Relaxed crystal structures

ZnSc2O4 (Fd-3m), relaxed in r2SCAN0:
{"group": "Fd-3m", "origin": 2, "cell": {"a": 8.695}, "sites": [["Zn", "8a", 0.125, 0.125, 0.125], ["Sc", "16d", 0.5, 0.5, 0.5], ["O", "32e", 0.259, 0.259, 0.259]]}
